Relaxed structures: Bi2Se3 on HfSeS

In the stack, the two sheets are strained by up to about 3% to share a cell.

The stack (Bi6Hf4S4Se13), relaxed in r2SCAN+rVV10:
27
Lattice="7.2677 0 0 -3.6338 6.294 0 0 0 27.3556" pbc="T T F"
Se 1.819 1.049 6.976
Se 5.45 1.049 6.977
Se 0 4.197 6.978
Se 3.635 4.195 6.974
Hf 3.633 0.002 8.606
Hf 1.82 3.147 8.604
Hf 5.449 3.147 8.605
Hf -3.633 6.293 8.605
S 0.008 2.097 10.006
S 3.635 2.1 10.028
S -1.822 5.24 10.02
S 1.812 5.25 10.013
Se 2.736 0.175 13.378
Se -0.913 2.269 13.388
Se 2.741 4.358 13.381
Bi 0.312 0.168 14.916
Bi 3.943 2.267 14.916
Bi 0.31 4.368 14.917
Se 5.155 0.167 16.854
Se 1.519 2.268 16.853
Se -2.111 4.369 16.853
Bi 2.733 0.171 18.791
Bi -0.901 2.267 18.791
Bi 2.732 4.366 18.792
Se 0.309 0.17 20.323
Se 3.944 2.267 20.323
Se 0.31 4.366 20.322
